Relaxed structures: P-3m1 La2O2S(0001) on P63/mmc Sc2O2S(0001)

7 cells of La2O2S(0001) on 9 of Sc2O2S(0001), with [1-540] along [11-20]; the film is strained by −1.1% and −1.1% in the plane and +1.0% along its normal. The learned potential PET-MAD placed the film on the substrate, for up to three pairs of terminations. DFT then relaxed up to 6 Å on each side of the interface, with the rest of the substrate held and the rest of the film rigid, and the same atoms of each slab alone.

The interface (42 La, 96 O, 48 S and 54 Sc atoms), relaxed in r2SCAN+rVV10:
240
Lattice="10.5821 0 0 -5.2911 9.1644 0 0 0 51.84" pbc="T T F"
O -0.003 2.038 6.781
O 3.525 2.038 6.781
O 7.052 2.038 6.781
O -1.766 5.092 6.781
O 1.761 5.092 6.781
O 5.288 5.092 6.781
O -3.53 8.147 6.781
O -0.003 8.147 6.781
O 3.525 8.147 6.781
Sc 1.76 1.018 7.357
Sc 5.287 1.018 7.357
Sc 8.814 1.018 7.357
Sc -0.004 4.072 7.357
Sc 3.523 4.072 7.357
Sc 7.051 4.072 7.357
Sc -1.768 7.127 7.357
Sc 1.76 7.127 7.357
Sc 5.287 7.127 7.357
S 1.76 3.054 9.141
S 5.287 3.054 9.141
S 8.815 3.054 9.141
S -0.004 6.109 9.141
S 3.523 6.109 9.141
S 7.051 6.109 9.141
S -1.768 9.163 9.141
S 1.76 9.163 9.141
S 5.287 9.163 9.141
Sc 1.76 1.016 10.929
Sc 5.288 1.016 10.929
Sc 8.815 1.016 10.929
Sc -0.003 4.071 10.929
Sc 3.524 4.071 10.929
Sc 7.051 4.071 10.929
Sc -1.767 7.126 10.929
Sc 1.76 7.126 10.929
Sc 5.288 7.126 10.929
O -0.004 2.036 11.444
O 3.523 2.036 11.444
O 7.051 2.036 11.444
O -1.768 5.091 11.444
O 1.76 5.091 11.444
O 5.287 5.091 11.444
O -3.531 8.146 11.444
O -0.004 8.146 11.444
O 3.523 8.146 11.444
O 1.764 1.018 13.075
O 5.291 1.018 13.075
O 8.818 1.018 13.075
O 0 4.073 13.075
O 3.527 4.073 13.075
O 7.055 4.073 13.075
O -1.764 7.128 13.075
O 1.764 7.128 13.075
O 5.291 7.128 13.075
Sc 0 2.036 13.599
Sc 3.527 2.036 13.599
Sc 7.055 2.036 13.599
Sc -1.764 5.091 13.599
Sc 1.764 5.091 13.599
Sc 5.291 5.091 13.599
Sc -3.527 8.146 13.599
Sc 0 8.146 13.599
Sc 3.527 8.146 13.599
S 0 0 15.391
S 3.527 0 15.391
S 7.055 0 15.391
S -1.764 3.055 15.391
S 1.764 3.055 15.391
S 5.291 3.055 15.391
S -3.527 6.11 15.391
S 0 6.11 15.391
S 3.527 6.11 15.391
Sc 0 2.036 17.184
Sc 3.527 2.036 17.184
Sc 7.055 2.036 17.184
Sc -1.764 5.091 17.184
Sc 1.764 5.091 17.184
Sc 5.291 5.091 17.184
Sc -3.527 8.146 17.184
Sc 0 8.146 17.184
Sc 3.527 8.146 17.184
O 1.764 1.018 17.707
O 5.291 1.018 17.707
O 8.818 1.018 17.707
O 0 4.073 17.707
O 3.527 4.073 17.707
O 7.055 4.073 17.707
O -1.764 7.128 17.707
O 1.764 7.128 17.707
O 5.291 7.128 17.707
O 0.008 2.021 19.34
O 7.047 2.023 19.344
O -1.78 5.09 19.324
O 1.768 5.092 19.316
O 5.292 5.09 19.326
O -3.538 8.15 19.339
O -0.006 8.168 19.33
O 3.545 8.173 19.341
O 3.535 2.013 19.35
Sc -0.008 4.07 19.814
Sc -1.774 7.134 19.82
Sc 1.776 7.144 19.814
Sc 5.287 7.122 19.836
Sc 1.771 1.014 19.868
Sc 5.294 1.024 19.9
Sc 8.818 1.039 19.88
Sc 3.541 4.061 19.864
Sc 7.039 4.052 19.877
S -0.004 6.152 21.505
S 1.794 3.074 21.606
S 8.8 3.058 21.626
S 3.531 6.106 21.57
S 6.997 6.056 21.63
S 7.072 0.018 21.688
S 5.263 3.043 21.726
S -1.793 9.086 21.737
S 0.072 0.033 21.764
Sc -0.04 4.263 23.175
Sc 1.867 7.104 23.24
Sc -1.81 6.987 23.289
Sc 5.256 7.014 23.363
Sc 1.715 1.147 23.501
Sc 3.32 3.919 23.597
Sc 5.394 0.815 23.672
Sc 8.941 1.197 23.658
Sc 6.88 4.109 23.683
O 1.681 5.189 23.898
O 3.615 1.776 24.033
O 0.156 2.469 23.981
O -1.803 5.046 23.977
O 0.079 7.793 24.041
O 3.693 8.269 24.006
O 7.081 2.077 24.073
O 4.882 5.1 24.105
O -3.532 7.199 24.417
O 1.439 0.584 25.384
O 9.18 1.457 25.748
O 5.534 0.582 25.773
O 2.775 3.451 25.765
O 6.691 4.255 25.774
O -0.253 5.491 26.198
O 3.305 6.934 26.239
La 0.468 3.339 26.397
La -2.461 5.918 26.434
La 3.383 1.148 26.474
La 1.071 7.344 26.541
La 4.842 8.702 26.496
La 7.14 2.104 26.586
La 4.275 4.952 26.625
S 5.844 6.594 28.447
S -1.183 7.926 28.377
S 1.123 1.318 28.496
S 4.914 2.671 28.511
S -1.858 3.86 28.469
S 1.912 5.193 28.55
S 2.633 9.146 28.517
La 5.682 0.442 30.448
La 9.466 1.744 30.447
La -0.352 5.668 30.427
La 3.418 6.978 30.442
La -3.375 8.31 30.445
La 2.652 3.07 30.451
La 6.458 4.372 30.454
O 3.422 0.878 31.091
O 7.201 2.187 31.091
O 0.398 3.496 31.091
O 4.178 4.805 31.091
O -2.625 6.115 31.091
O 1.154 7.424 31.091
O 4.933 8.733 31.091
O 5.688 0.443 32.882
O 9.467 1.753 32.882
O 2.665 3.062 32.882
O 6.444 4.371 32.882
O -0.359 5.68 32.882
O 3.42 6.989 32.882
O -3.382 8.299 32.882
La 3.421 0.879 33.529
La 7.2 2.189 33.529
La 0.398 3.498 33.529
La 4.177 4.807 33.529
La -2.626 6.116 33.529
La 1.153 7.426 33.529
La 4.933 8.735 33.529
S 7.957 0.006 35.487
S 1.154 1.315 35.487
S 4.933 2.624 35.487
S -1.87 3.933 35.487
S 1.91 5.243 35.487
S 5.689 6.552 35.487
S -1.114 7.861 35.487
La 5.689 0.442 37.447
La 9.468 1.751 37.447
La 2.666 3.06 37.447
La 6.445 4.369 37.447
La -0.358 5.678 37.447
La 3.421 6.988 37.447
La -3.381 8.297 37.447
O 3.422 0.878 38.093
O 7.201 2.187 38.093
O 0.398 3.496 38.093
O 4.178 4.805 38.093
O -2.625 6.115 38.093
O 1.154 7.424 38.093
O 4.933 8.733 38.093
O 5.688 0.443 39.885
O 9.467 1.753 39.885
O 2.665 3.062 39.885
O 6.444 4.371 39.885
O -0.359 5.68 39.885
O 3.42 6.989 39.885
O -3.382 8.299 39.885
La 3.415 0.877 40.527
La 7.194 2.186 40.527
La 0.392 3.495 40.527
La 4.171 4.804 40.527
La -2.632 6.113 40.527
La 1.147 7.423 40.527
La 4.927 8.732 40.527
S 7.953 0.006 42.498
S 1.15 1.315 42.498
S 4.929 2.624 42.498
S -1.874 3.934 42.498
S 1.906 5.243 42.498
S 5.685 6.552 42.498
S -1.118 7.861 42.498
La 5.684 0.439 44.478
La 9.463 1.748 44.478
La 2.66 3.057 44.478
La 6.44 4.366 44.478
La -0.363 5.676 44.478
La 3.416 6.985 44.478
La -3.387 8.294 44.478
O 3.417 0.874 45.065
O 7.197 2.183 45.065
O 0.394 3.493 45.065
O 4.173 4.802 45.065
O -2.63 6.111 45.065
O 1.15 7.42 45.065
O 4.929 8.729 45.065

The strained slab of P-3m1 La2O2S(0001) alone (42 La, 42 O and 21 S atoms), relaxed in r2SCAN+rVV10:
105
Lattice="10.5821 0 0 -5.2911 9.1644 0 0 0 33.6" pbc="T T F"
O 5.685 0.444 7.243
O 9.464 1.753 7.243
O 2.662 3.062 7.243
O 6.441 4.371 7.243
O -0.362 5.681 7.243
O 3.418 6.99 7.243
O -3.385 8.299 7.243
La 3.418 0.881 7.833
La 7.197 2.19 7.833
La 0.394 3.499 7.833
La 4.174 4.808 7.833
La -2.629 6.118 7.833
La 1.15 7.427 7.833
La 4.929 8.736 7.833
S 7.953 0.007 9.793
S 1.15 1.316 9.793
S 4.929 2.626 9.793
S -1.874 3.935 9.793
S 1.906 5.244 9.793
S 5.685 6.553 9.793
S -1.118 7.862 9.793
La 5.685 0.444 11.752
La 9.464 1.753 11.752
La 2.661 3.062 11.752
La 6.441 4.371 11.752
La -0.362 5.68 11.752
La 3.417 6.99 11.752
La -3.386 8.299 11.752
O 3.418 0.879 12.401
O 7.197 2.189 12.401
O 0.394 3.498 12.401
O 4.174 4.807 12.401
O -2.629 6.116 12.401
O 1.15 7.426 12.401
O 4.929 8.735 12.401
O 5.684 0.445 14.192
O 9.463 1.754 14.192
O 2.661 3.064 14.192
O 6.44 4.373 14.192
O -0.363 5.682 14.192
O 3.417 6.991 14.192
O -3.386 8.3 14.192
La 3.417 0.881 14.838
La 7.196 2.19 14.838
La 0.394 3.5 14.838
La 4.173 4.809 14.838
La -2.63 6.118 14.838
La 1.15 7.427 14.838
La 4.929 8.736 14.838
S 7.953 0.008 16.797
S 1.15 1.317 16.797
S 4.929 2.626 16.797
S -1.874 3.935 16.797
S 1.906 5.244 16.797
S 5.685 6.554 16.797
S -1.118 7.863 16.797
La 5.685 0.443 18.757
La 9.464 1.753 18.757
La 2.662 3.062 18.757
La 6.441 4.371 18.757
La -0.362 5.68 18.757
La 3.418 6.989 18.757
La -3.385 8.299 18.757
O 3.418 0.879 19.403
O 7.197 2.189 19.403
O 0.394 3.498 19.403
O 4.174 4.807 19.403
O -2.629 6.116 19.403
O 1.15 7.426 19.403
O 4.929 8.735 19.403
O 5.684 0.445 21.194
O 9.463 1.754 21.194
O 2.661 3.064 21.194
O 6.44 4.373 21.194
O -0.363 5.682 21.194
O 3.417 6.991 21.194
O -3.386 8.3 21.194
La 3.411 0.878 21.837
La 7.191 2.188 21.837
La 0.388 3.497 21.837
La 4.167 4.806 21.837
La -2.636 6.115 21.837
La 1.143 7.424 21.837
La 4.923 8.733 21.837
S 7.949 0.008 23.808
S 1.146 1.317 23.808
S 4.925 2.626 23.808
S -1.877 3.935 23.808
S 1.902 5.245 23.808
S 5.681 6.554 23.808
S -1.122 7.863 23.808
La 5.68 0.44 25.788
La 9.459 1.75 25.788
La 2.656 3.059 25.788
La 6.436 4.368 25.788
La -0.367 5.677 25.788
La 3.412 6.987 25.788
La -3.391 8.296 25.788
O 3.413 0.876 26.375
O 7.193 2.185 26.375
O 0.39 3.494 26.375
O 4.169 4.804 26.375
O -2.634 6.113 26.375
O 1.146 7.422 26.375
O 4.925 8.731 26.375
